Relaxed structures from a DFT study of interstitial H near the interface of monoclinic ZrO2(001) on amorphous SiO2

They can include metastable forms and reference structures, such as a clean host or a free molecule. Learned potentials proposed many of the starting structures, and made any amorphous part.

A periodic cell (HO356Si78Zr100, net moment 1 μB), relaxed in HSE06:
535
Lattice="11.6852 11.6515 0 -11.4247 11.6515 0 0 0 26.6745" pbc="T T T"
O -0.945 1.85 0.149
O 0.549 4.127 0.094
O 2.897 8.716 0.129
O -3.532 8.908 0.124
O 8.024 8.911 0.127
O -8.061 11.429 0.107
O 3.494 11.429 0.109
O -0.814 13.501 0.149
O 0.68 15.779 0.094
O 3.027 20.368 0.128
O 1.187 6.816 0.238
O 1.317 18.467 0.237
O -5.187 15.842 0.357
O 6.369 15.842 0.357
O 0.6 9.391 0.531
O -8.616 13.959 0.544
O 2.939 13.959 0.545
O 0.73 21.042 0.531
O -1.82 5.358 0.56
O -1.689 17.008 0.562
Zr -5.792 11.496 0.68
Zr 5.763 11.497 0.683
O -3.905 11.934 0.653
O 7.649 11.935 0.654
O -6.087 7.095 0.822
O 5.468 7.096 0.823
Zr 3.548 6.834 1.02
Zr -1.464 9.085 1.006
Zr 3.678 18.485 1.019
Zr -1.334 20.736 1.006
Zr 0.811 2.258 1.276
Zr -3.715 4.522 1.286
Zr 0.941 13.91 1.276
Zr -3.586 16.174 1.286
Zr -2.224 12.451 1.439
Zr 9.331 12.451 1.439
Zr -6.638 14.874 1.429
Zr 4.917 14.875 1.43
Zr 0.143 5.644 1.621
Zr -9.115 10.192 1.584
Zr 2.44 10.193 1.585
Zr 0.274 17.295 1.621
Zr -4.683 8.057 1.696
Zr 6.872 8.058 1.697
O 3.679 4.934 1.807
O -10.205 11.981 1.82
O 1.35 11.981 1.821
O 3.81 16.585 1.807
O -5.633 9.822 1.913
O 5.923 9.822 1.915
O -3.033 14.365 1.854
O 8.523 14.365 1.855
O -0.815 7.425 2.051
O -0.684 19.076 2.051
O -1.353 10.794 2.435
O 10.202 10.794 2.435
O -5.915 13.129 2.394
O 5.64 13.13 2.396
O -3.755 6.225 2.494
O -3.624 17.876 2.494
O 0.917 3.825 2.584
O -8.241 8.456 2.61
O 3.314 8.456 2.611
O 1.048 15.476 2.585
O -2.853 8.737 2.749
O -0.628 1.763 2.786
O 1.744 6.329 2.836
O 8.702 8.736 2.75
O -7.653 11.056 2.82
O 3.902 11.056 2.821
O -0.498 13.415 2.786
O 1.875 17.98 2.835
O -5.055 15.698 2.875
O 6.5 15.698 2.875
O -1.137 5.172 3.264
O 1.26 9.829 3.299
O -3.225 12.222 3.318
O 8.329 12.221 3.318
O -7.863 14.53 3.265
O 3.693 14.53 3.266
O -1.006 16.824 3.265
O 1.391 21.48 3.298
O -5.616 7.656 3.528
O 5.939 7.656 3.528
Zr 2.659 4.66 3.745
Zr -11.197 11.664 3.702
Zr 0.358 11.664 3.702
Zr -4.211 13.972 3.74
Zr 7.344 13.972 3.741
Zr 2.789 16.312 3.745
Zr -1.972 7.04 3.753
Zr -6.666 9.439 3.786
Zr 4.889 9.439 3.787
Zr -1.842 18.692 3.753
Zr -2.809 10.4 4.124
Zr 8.746 10.4 4.125
Zr -7.416 12.724 4.056
Zr 4.139 12.725 4.057
Zr -0.603 3.396 4.196
Zr -5.179 5.751 4.206
Zr 1.795 8.016 4.163
Zr -0.473 15.047 4.196
Zr -5.049 17.402 4.206
Zr 1.925 19.667 4.163
O 4.374 5.428 4.523
O -4.829 10.114 4.501
O 6.726 10.113 4.502
O -9.464 12.444 4.454
O 2.091 12.444 4.455
O 4.504 17.08 4.523
O -2.614 3.063 4.555
O -0.222 7.614 4.61
O -2.484 14.714 4.554
O -0.092 19.265 4.611
O 1.31 3.678 5.144
O -0.931 10.66 5.077
O 10.624 10.66 5.077
O -5.526 12.994 5.067
O 6.029 12.994 5.068
O 1.44 15.329 5.144
O -3.279 5.992 5.154
O -7.887 8.332 5.196
O 3.668 8.332 5.196
O -3.148 17.644 5.154
O -0.294 1.482 5.386
O -2.502 8.451 5.417
O -7.115 10.809 5.39
O 4.44 10.809 5.391
O -0.163 13.134 5.387
O -4.745 15.459 5.436
O 6.81 15.459 5.437
O -2.371 20.102 5.417
O 2.106 6.125 5.452
O 2.236 17.776 5.451
O 1.377 9.061 5.949
O -7.802 13.73 5.938
O 3.752 13.73 5.939
O 1.507 20.712 5.949
O -0.974 4.436 5.996
O -3.203 11.413 5.957
O 8.352 11.413 5.957
O -0.843 16.087 5.997
O -5.548 6.661 6.09
O 6.007 6.661 6.09
Zr 1.613 1.75 6.335
Zr -5.208 11.05 6.34
Zr 6.347 11.05 6.342
Zr 1.743 13.401 6.336
Zr -3.001 4.09 6.399
Zr 3.968 6.409 6.425
Zr -0.603 8.685 6.394
Zr -2.87 15.741 6.398
Zr 4.098 18.06 6.425
Zr -0.472 20.336 6.394
Zr -1.442 12.076 6.744
Zr 10.113 12.076 6.744
Zr 0.782 5.108 6.825
Zr -3.789 7.409 6.827
Zr -8.417 9.738 6.782
Zr 3.138 9.738 6.783
Zr -6.067 14.428 6.75
Zr 5.488 14.428 6.751
Zr 0.912 16.759 6.825
Zr -3.659 19.061 6.828
O -4.762 9.202 7.149
O -9.382 11.543 7.085
O 2.174 11.543 7.087
O 4.418 4.578 7.191
O 6.794 9.203 7.151
O -2.364 13.915 7.187
O 9.191 13.915 7.187
O 4.547 16.229 7.191
O -0.131 6.914 7.285
O -0.002 18.565 7.285
O -0.598 10.374 7.677
O -5.18 12.722 7.692
O 6.375 12.721 7.694
O -0.468 22.025 7.676
O 1.655 3.395 7.755
O -2.923 5.714 7.811
O -7.527 8.034 7.805
O 4.028 8.034 7.806
O 1.785 15.046 7.756
O -2.793 17.366 7.812
O 0.12 1.293 8.001
O -6.711 10.6 7.976
O 4.844 10.599 7.979
O 0.25 12.944 8.002
O -4.329 15.303 8.042
O 7.226 15.302 8.042
O 2.484 5.96 8.083
O -2.106 8.254 8.086
O 2.614 17.611 8.083
O -1.976 19.905 8.087
O 2.018 9.379 8.542
O 2.148 21.03 8.541
O -2.543 11.738 8.554
O 9.012 11.738 8.554
O -7.121 14.107 8.577
O 4.434 14.107 8.578
O -0.321 4.747 8.664
O -4.842 7.093 8.727
O 6.713 7.093 8.728
O -0.191 16.398 8.665
Zr -10.449 11.209 8.928
Zr 1.106 11.209 8.93
Zr 3.352 4.246 9.024
Zr -5.832 8.883 8.991
Zr 5.723 8.883 8.992
Zr -3.442 13.546 8.953
Zr 8.112 13.546 8.953
Zr 3.482 15.897 9.024
Zr -1.235 6.57 9.127
Zr -1.106 18.221 9.128
Zr -6.687 12.262 9.319
Zr 4.868 12.262 9.321
Zr 0.158 2.926 9.419
Zr -2.103 9.927 9.389
Zr 9.451 9.927 9.389
Zr 0.288 14.578 9.42
Zr -4.396 5.256 9.476
Zr 2.512 7.625 9.49
Zr -4.266 16.907 9.476
Zr 2.642 19.276 9.489
O -8.693 11.903 9.71
O 2.862 11.902 9.712
O -4.093 9.603 9.781
O 7.462 9.602 9.784
O -1.837 2.444 9.936
O -1.707 14.095 9.937
O -6.278 16.582 9.918
O 5.277 16.583 9.916
O 0.539 7.163 9.968
O 0.669 18.815 9.968
O -0.226 10.227 10.235
O -0.096 21.879 10.234
O -4.796 12.51 10.292
O 6.759 12.51 10.293
O 2.023 3.21 10.351
O -2.539 5.421 10.447
O -7.114 7.809 10.43
O 4.441 7.809 10.431
O 2.153 14.861 10.352
O -2.409 17.072 10.447
O 0.479 0.992 10.608
O -6.357 10.304 10.563
O 5.198 10.305 10.566
O 0.61 12.644 10.61
O -4.02 14.968 10.579
O 7.536 14.968 10.579
O 2.867 5.636 10.679
O 2.997 17.288 10.679
O -1.77 7.961 10.796
O -1.641 19.612 10.796
O 2.122 8.919 11.146
O -7.075 13.288 11.106
O 4.481 13.287 11.108
O 2.251 20.569 11.145
O -2.519 11.045 11.183
O 9.036 11.045 11.183
O -0.221 3.911 11.3
O -0.091 15.562 11.301
Zr -2.27 3.658 11.643
O -4.804 6.188 11.586
Zr -9.086 12.864 11.581
Zr 2.469 12.864 11.583
Zr -2.14 15.31 11.645
O -4.673 17.84 11.588
Zr 4.749 5.97 11.679
Zr -4.432 10.54 11.66
Zr 7.123 10.54 11.663
Zr 4.879 17.621 11.678
Zr 0.113 8.317 11.764
Zr -5.252 13.873 11.829
Zr 6.304 13.873 11.83
Zr 0.243 19.968 11.764
Zr -7.684 9.542 11.932
Zr 3.871 9.544 11.935
Zr -0.723 11.629 11.886
Zr 10.832 11.629 11.884
Zr 1.566 4.63 12.075
Zr 1.697 16.281 12.076
O -3.955 8.837 12.434
O 7.601 8.838 12.438
O -8.509 11.23 12.374
O 3.046 11.231 12.379
Zr -3.079 7.099 12.462
O -6.389 15.526 12.547
O 5.166 15.526 12.544
Zr -2.949 18.752 12.465
O 1.473 6.934 12.61
O 1.603 18.584 12.61
O -0.473 9.915 12.737
O -0.343 21.566 12.735
O 2.567 2.914 12.902
O -4.182 12.341 12.927
O 7.375 12.341 12.929
O -1.735 13.298 12.884
O 9.821 13.299 12.882
O 2.699 14.565 12.905
O -7.543 7.784 13.045
O 4.012 7.785 13.046
O -2.124 4.976 13.149
O -6.061 10.608 13.131
O 5.495 10.611 13.136
O -3.753 14.743 13.088
O 7.802 14.742 13.089
O -0.988 7.114 13.25
O -10.742 12.27 13.22
O 0.811 12.271 13.223
O -1.993 16.627 13.152
O -0.856 18.766 13.25
O 3.307 5.454 13.315
O 3.438 17.104 13.315
Si 2.729 6.943 13.624
O -6.633 13.255 13.647
O 4.924 13.257 13.65
Si -7.397 14.766 13.591
Si 4.16 14.768 13.591
Si 2.859 18.594 13.624
O 0.474 4.829 13.683
Si -3.139 13.369 13.699
Si 8.418 13.369 13.7
O 0.604 16.48 13.684
Si -0.883 5.621 13.989
Si -0.752 17.273 13.99
O 1.588 9.878 14.312
Si -6.38 11.708 14.273
Si 5.178 11.711 14.278
O 1.717 21.528 14.31
O -3.396 7.006 14.448
Si -10.738 11.338 14.528
Si 0.817 11.339 14.531
O -3.263 18.66 14.451
O 2.302 7.461 15.101
O -0.686 11.065 15.123
O 10.868 11.065 15.118
O -7.633 11.162 15.091
O 3.927 11.165 15.099
O -7.483 15.21 15.097
O 4.08 15.218 15.095
O 2.431 19.112 15.101
O -3.231 13.343 15.323
O 8.331 13.344 15.325
O -5.29 11.899 15.435
O 6.269 11.906 15.44
O -1.046 5.4 15.588
Si 1.633 8.858 15.585
O -0.91 17.058 15.591
Si 1.763 20.509 15.584
O -2.478 9.15 15.674
O 9.077 9.153 15.682
O -9.929 12 15.787
O 1.627 12.002 15.788
Si -3.222 7.708 15.876
Si -3.091 19.361 15.88
O 0.101 8.724 16.064
Si -1.094 9.835 16.108
O 0.232 20.378 16.065
Si -0.962 21.491 16.109
Si -8.634 11.188 16.338
Si 2.92 11.19 16.342
Si -4.536 13.032 16.286
Si 7.027 13.038 16.29
O -4.671 7.905 16.541
O 6.884 7.907 16.543
O -5.434 14.379 16.52
O 6.132 14.387 16.518
Si -6.824 15.234 16.557
Si 4.739 15.238 16.555
O -9.037 9.647 16.699
O 2.516 9.648 16.701
O 4.755 5.149 16.901
O 4.891 16.803 16.903
Si -1.182 5.859 17.13
O -2.406 6.906 17.052
Si -1.049 17.515 17.133
O -2.277 18.558 17.056
O -7.931 14.589 17.53
O 3.634 14.586 17.525
O 0.193 6.563 17.609
O -1.212 10.41 17.595
O 10.352 10.426 17.592
O -8.003 11.941 17.605
O 3.544 11.939 17.614
O 0.322 18.224 17.617
O -6.904 7.727 17.724
O 4.649 7.729 17.719
O -4.208 12.392 17.731
O 7.352 12.404 17.74
Si -5.404 8.354 17.889
Si 6.147 8.362 17.887
Si 4.231 6.187 18.035
O -5.188 9.944 17.994
O 6.362 9.954 17.983
Si 4.36 17.837 18.036
O -1.422 4.697 18.276
O 2.652 6.081 18.275
O -1.285 16.351 18.278
O 2.78 17.731 18.268
Si -8.35 13.31 18.405
Si 3.209 13.315 18.407
O 1.505 1.655 18.75
Si -4.475 11.165 18.782
Si 7.08 11.167 18.779
O 1.64 13.327 18.754
Si 1.197 6.434 18.861
Si 1.33 18.086 18.864
Si -1.416 10.712 19.154
Si 10.139 10.708 19.153
O -4.855 7.734 19.296
O 6.692 7.751 19.298
H -3.333 14.439 19.341
O 5.017 5.715 19.362
O -3.02 10.81 19.425
O 8.534 10.799 19.418
O 5.138 17.363 19.367
O -0.629 12.073 19.512
O 10.919 12.067 19.532
O 1.257 7.81 19.684
O -7.427 13.37 19.712
O 4.134 13.374 19.712
O 1.401 19.46 19.692
Si -0.749 4.409 19.756
O 0.626 5.266 19.823
Si -0.617 16.063 19.761
O 0.76 16.918 19.826
Si 0.389 1.472 19.913
O -5.542 11.511 19.945
O 6.015 11.509 19.945
Si 0.522 13.129 19.911
O -0.381 2.874 20.05
O -0.734 9.532 20.035
O -0.602 21.173 20.024
O -0.252 14.528 20.06
Si -5.372 6.471 20.159
Si 6.181 6.485 20.161
O -4.137 5.479 20.401
O -4.001 17.154 20.409
O -9.729 10.208 20.517
O 1.829 10.203 20.517
Si 0.71 9.02 20.574
Si 0.842 20.671 20.574
Si -6.585 12.456 20.731
Si 4.971 12.453 20.73
O -1.723 4.839 20.979
O -1.589 16.501 20.983
O -10.236 12.641 21.261
O 1.317 12.636 21.258
Si -3.183 5.015 21.617
O -6.035 6.87 21.592
O 5.511 6.878 21.592
Si -9.335 11.326 21.638
Si 2.22 11.323 21.636
O -7.732 11.647 21.586
O 3.822 11.646 21.582
O -5.613 13.423 21.571
O 5.944 13.417 21.573
Si -3.05 16.677 21.621
O 0.557 8.579 22.13
O -6.161 15.913 22.098
O 5.397 15.907 22.102
O 0.685 20.233 22.13
O -3.653 15.265 22.211
O 7.905 15.252 22.208
Si -5.162 14.688 22.444
Si 6.396 14.681 22.446
Si 5.089 5.763 22.687
Si 5.222 17.409 22.688
O -3.196 6.194 22.755
O -3.059 17.851 22.764
O -9.797 10.694 23.081
O 1.758 10.692 23.079
O 3.599 5.884 23.238
O 3.731 17.533 23.237
Si 0.781 9.429 23.489
Si 0.91 21.082 23.489
O -5.48 5.911 23.962
O -0.642 9.928 24.046
O -5.349 14.149 23.968
O 6.208 14.144 23.97
O -5.349 17.563 23.96
O -0.513 21.581 24.047
Si -4.067 6.655 24.06
Si -3.937 18.308 24.066
O -4.313 8.228 24.315
O 7.239 8.229 24.32
O -1.19 12.363 24.441
O 10.363 12.364 24.441
O -0.204 3.006 24.521
O 1.737 4.707 24.46
O -0.074 14.658 24.521
O 1.867 16.357 24.459
O -3.152 10.481 24.567
O 8.402 10.482 24.568
Si 3.247 5.203 24.673
O 1.364 8.498 24.676
O -7.868 13.113 24.679
O 3.687 13.112 24.68
Si 3.377 16.853 24.672
O 1.493 20.149 24.675
O -0.733 5.533 24.853
Si -1.632 10.864 24.891
Si 9.922 10.865 24.892
O -0.604 17.184 24.855
Si -6.589 14.107 24.984
Si 4.966 14.106 24.984
O -7.244 15.573 25.034
O 4.312 15.572 25.032
Si 0.353 4.388 25.16
Si 0.483 16.039 25.16
Si -0.348 1.628 25.305
Si -0.217 13.279 25.305
O -3.302 6.078 25.37
Si -4.164 9.479 25.355
Si 7.39 9.482 25.358
O -3.175 17.729 25.377
O 3.465 6.233 25.843
O -5.494 10.278 25.777
O 6.06 10.281 25.779
O -10.272 12.734 25.754
O 1.284 12.734 25.755
O 3.595 17.883 25.842
Si -1.766 6.257 25.86
Si -1.637 17.908 25.862
O -1.323 7.769 26.099
Si -8.637 12.76 26.067
Si 2.918 12.76 26.068
O -1.194 19.42 26.1
Si 1.4 8.298 26.277
Si 1.53 19.949 26.276
O -6.158 13.51 26.445
O 5.396 13.51 26.446
O -1.496 10.848 26.51
O 10.059 10.849 26.51
